Relaxed structures: P63/mmc MoTe2(0001) on Fm-3m PbSe(100)

9 cells of MoTe2(0001) on 5 of PbSe(100), with [1-100] along [001]; the film is strained by +0.1% and −3.7% in the plane and +1.6% along its normal. The learned potential PET-MAD placed the film on the substrate, for up to three pairs of terminations. DFT then relaxed up to 6 Å on each side of the interface, with the rest of the substrate held and the rest of the film rigid, and the same atoms of each slab alone.

The interface (36 Mo, 40 Pb, 40 Se and 72 Te atoms), relaxed in r2SCAN+rVV10:
188
Lattice="4.3452 4.3452 0 -13.0356 8.6904 0 0 0 64" pbc="T T F"
Pb -2.178 2.171 6.993
Pb 2.167 2.171 6.993
Se -4.348 4.338 6.973
Se -0.003 4.338 6.973
Pb -6.523 6.516 6.993
Pb -2.178 6.516 6.993
Se -8.693 8.683 6.973
Se -4.348 8.683 6.973
Pb -6.523 10.861 6.993
Se -8.693 13.028 6.973
Se -2.177 2.169 9.878
Se 2.168 2.169 9.878
Pb -4.349 4.345 9.871
Pb -0.003 4.345 9.871
Pb 4.342 4.345 9.871
Se -6.522 6.514 9.878
Se -2.177 6.514 9.878
Pb -8.694 8.69 9.871
Pb -4.349 8.69 9.871
Se -6.522 10.859 9.878
Se 0 0 13.08
Pb -2.173 2.173 13.08
Pb 2.173 2.173 13.08
Se -4.345 4.345 13.08
Se 0 4.345 13.08
Pb -6.518 6.518 13.08
Pb -2.173 6.518 13.08
Se -8.69 8.69 13.08
Se -4.345 8.69 13.08
Pb -6.518 10.863 13.08
Pb 0 0 16.152
Se -2.173 2.173 16.152
Se 2.173 2.173 16.152
Pb -4.345 4.345 16.152
Pb 0 4.345 16.152
Se -6.518 6.518 16.152
Se -2.173 6.518 16.152
Pb -8.69 8.69 16.152
Pb -4.345 8.69 16.152
Se -6.518 10.863 16.152
Se 0 0 19.225
Pb -2.173 2.173 19.225
Pb 2.173 2.173 19.225
Se -4.345 4.345 19.225
Se 0 4.345 19.225
Pb -6.518 6.518 19.225
Pb -2.173 6.518 19.225
Se -8.69 8.69 19.225
Se -4.345 8.69 19.225
Pb -6.518 10.863 19.225
Pb 0 0 22.297
Se -2.173 2.173 22.297
Se 2.173 2.173 22.297
Pb -4.345 4.345 22.297
Pb 0 4.345 22.297
Se -6.518 6.518 22.297
Se -2.173 6.518 22.297
Pb -8.69 8.69 22.297
Pb -4.345 8.69 22.297
Se -6.518 10.863 22.297
Pb -2.176 2.169 25.479
Se -4.343 4.344 25.481
Se -0.012 4.331 25.497
Se 4.343 4.341 25.488
Pb -6.52 6.513 25.48
Pb -2.177 6.513 25.473
Se -8.693 8.685 25.489
Se -4.357 8.676 25.497
Pb -10.864 10.859 25.476
Pb -6.521 10.862 25.477
Se -2.191 2.156 28.391
Pb -4.36 4.332 28.391
Pb 0.007 4.36 28.396
Se -6.531 6.495 28.392
Se -2.171 6.515 28.385
Pb -8.7 8.692 28.396
Pb -4.332 8.697 28.396
Se -10.86 10.853 28.388
Se -6.522 10.865 28.389
Pb -8.688 13.028 28.394
Te -0.86 2.987 31.867
Te 2.507 3.955 31.859
Te -3.295 5.388 31.858
Te 0.088 6.359 31.853
Te -9.073 6.844 31.859
Te -5.695 7.822 31.868
Te -2.323 8.77 31.852
Te -11.497 9.246 31.857
Te -8.126 10.221 31.857
Mo -0.399 1.036 33.679
Mo -2.817 3.446 33.673
Mo 0.567 4.425 33.682
Mo -5.235 5.864 33.673
Mo -1.853 6.829 33.671
Mo -7.646 8.282 33.679
Mo -4.257 9.249 33.682
Mo -10.065 10.694 33.672
Mo -6.678 11.652 33.673
Te -0.872 2.983 35.494
Te 2.508 3.947 35.497
Te -3.289 5.393 35.488
Te 0.09 6.364 35.496
Te -9.08 6.845 35.497
Te -5.7 7.81 35.494
Te -2.318 8.771 35.496
Te -11.493 9.253 35.492
Te -8.12 10.225 35.493
Te -0.41 1.033 39.013
Te -2.824 3.447 39.013
Te 0.555 4.412 39.013
Te -5.238 5.861 39.013
Te -1.859 6.826 39.013
Te -7.652 8.275 39.013
Te -4.273 9.24 39.013
Te -10.066 10.689 39.013
Te -6.687 11.654 39.013
Mo -0.881 2.974 40.831
Mo 2.498 3.94 40.831
Mo -3.295 5.388 40.831
Mo 0.084 6.354 40.831
Mo -9.089 6.837 40.831
Mo -5.709 7.802 40.831
Mo -2.329 8.768 40.831
Mo -11.503 9.251 40.831
Mo -8.123 10.216 40.831
Te -0.411 1.032 42.651
Te -2.825 3.446 42.651
Te 0.555 4.412 42.651
Te -5.239 5.861 42.651
Te -1.859 6.826 42.651
Te -7.653 8.274 42.651
Te -4.273 9.24 42.651
Te -10.067 10.688 42.651
Te -6.687 11.654 42.651
Te -0.882 2.977 46.248
Te 2.497 3.942 46.248
Te -3.296 5.391 46.248
Te 0.083 6.356 46.248
Te -9.09 6.839 46.248
Te -5.71 7.805 46.248
Te -2.331 8.77 46.248
Te -11.504 9.253 46.248
Te -8.124 10.219 46.248
Mo -0.411 1.036 48.066
Mo -2.825 3.45 48.066
Mo 0.555 4.415 48.066
Mo -5.239 5.864 48.066
Mo -1.859 6.83 48.066
Mo -7.653 8.278 48.066
Mo -4.273 9.243 48.066
Mo -10.067 10.692 48.066
Mo -6.687 11.658 48.066
Te -0.881 2.977 49.884
Te 2.499 3.943 49.884
Te -3.295 5.391 49.884
Te 0.085 6.357 49.884
Te -9.088 6.84 49.884
Te -5.709 7.805 49.884
Te -2.329 8.771 49.884
Te -11.502 9.254 49.884
Te -8.123 10.219 49.884
Te -0.421 1.018 53.393
Te -2.835 3.432 53.393
Te 0.545 4.397 53.393
Te -5.249 5.846 53.393
Te -1.869 6.811 53.393
Te -7.663 8.26 53.393
Te -4.284 9.225 53.393
Te -10.077 10.674 53.393
Te -6.698 11.639 53.393
Mo -0.892 2.961 55.211
Mo 2.487 3.926 55.211
Mo -3.306 5.375 55.211
Mo 0.073 6.34 55.211
Mo -9.1 6.823 55.211
Mo -5.72 7.789 55.211
Mo -2.341 8.754 55.211
Mo -11.514 9.237 55.211
Mo -8.134 10.203 55.211
Te -0.42 1.018 57.024
Te -2.834 3.432 57.024
Te 0.546 4.397 57.024
Te -5.248 5.846 57.024
Te -1.868 6.811 57.024
Te -7.662 8.26 57.024
Te -4.282 9.225 57.024
Te -10.076 10.674 57.024
Te -6.696 11.639 57.024

The strained slab of P63/mmc MoTe2(0001) alone (36 Mo and 72 Te atoms), relaxed in r2SCAN+rVV10:
108
Lattice="4.3452 4.3452 0 -13.0356 8.6904 0 0 0 38.4" pbc="T T F"
Te -0.874 2.978 6.625
Te 2.506 3.945 6.625
Te -3.288 5.393 6.625
Te 0.092 6.358 6.626
Te -9.081 6.841 6.625
Te -5.702 7.807 6.625
Te -2.322 8.773 6.625
Te -11.496 9.256 6.626
Te -8.116 10.221 6.625
Mo -0.405 1.037 8.438
Mo -2.819 3.451 8.438
Mo 0.561 4.417 8.438
Mo -5.233 5.866 8.437
Mo -1.853 6.831 8.437
Mo -7.647 8.28 8.437
Mo -4.267 9.245 8.437
Mo -10.061 10.694 8.437
Mo -6.681 11.659 8.437
Te -0.875 2.979 10.255
Te 2.505 3.945 10.255
Te -3.288 5.394 10.255
Te 0.091 6.359 10.255
Te -9.082 6.842 10.255
Te -5.703 7.807 10.255
Te -2.324 8.773 10.255
Te -11.497 9.256 10.255
Te -8.117 10.222 10.255
Te -0.432 1.018 13.763
Te -2.846 3.432 13.763
Te 0.534 4.398 13.763
Te -5.26 5.846 13.763
Te -1.88 6.812 13.763
Te -7.674 8.26 13.763
Te -4.294 9.226 13.763
Te -10.088 10.674 13.763
Te -6.708 11.64 13.763
Mo -0.903 2.96 15.581
Mo 2.477 3.925 15.581
Mo -3.317 5.374 15.581
Mo 0.063 6.339 15.581
Mo -9.11 6.822 15.581
Mo -5.731 7.788 15.581
Mo -2.351 8.753 15.581
Mo -11.524 9.236 15.581
Mo -8.145 10.202 15.581
Te -0.432 1.018 17.402
Te -2.846 3.432 17.402
Te 0.533 4.397 17.402
Te -5.26 5.846 17.402
Te -1.881 6.811 17.402
Te -7.674 8.26 17.402
Te -4.295 9.226 17.402
Te -10.088 10.674 17.402
Te -6.709 11.639 17.402
Te -0.904 2.962 20.999
Te 2.476 3.928 20.999
Te -3.318 5.376 20.999
Te 0.062 6.342 20.999
Te -9.111 6.824 20.999
Te -5.732 7.79 20.999
Te -2.352 8.756 20.999
Te -11.525 9.239 20.999
Te -8.146 10.204 20.999
Mo -0.432 1.021 22.817
Mo -2.846 3.435 22.817
Mo 0.533 4.401 22.817
Mo -5.26 5.849 22.817
Mo -1.881 6.815 22.817
Mo -7.674 8.263 22.817
Mo -4.295 9.229 22.817
Mo -10.088 10.677 22.817
Mo -6.709 11.643 22.817
Te -0.902 2.963 24.634
Te 2.477 3.928 24.634
Te -3.316 5.377 24.634
Te 0.063 6.342 24.634
Te -9.11 6.825 24.634
Te -5.73 7.791 24.634
Te -2.351 8.756 24.634
Te -11.524 9.239 24.634
Te -8.144 10.205 24.634
Te -0.443 1.003 28.144
Te -2.857 3.417 28.144
Te 0.523 4.383 28.144
Te -5.271 5.831 28.144
Te -1.891 6.797 28.144
Te -7.685 8.245 28.144
Te -4.305 9.211 28.144
Te -10.099 10.659 28.144
Te -6.719 11.625 28.144
Mo -0.914 2.946 29.962
Mo 2.466 3.912 29.962
Mo -3.328 5.36 29.962
Mo 0.052 6.326 29.962
Mo -9.121 6.809 29.962
Mo -5.742 7.774 29.962
Mo -2.362 8.74 29.962
Mo -11.535 9.223 29.962
Mo -8.156 10.188 29.962
Te -0.441 1.003 31.775
Te -2.855 3.417 31.775
Te 0.524 4.383 31.775
Te -5.269 5.831 31.775
Te -1.89 6.797 31.775
Te -7.683 8.245 31.775
Te -4.304 9.211 31.775
Te -10.097 10.659 31.775
Te -6.718 11.625 31.775
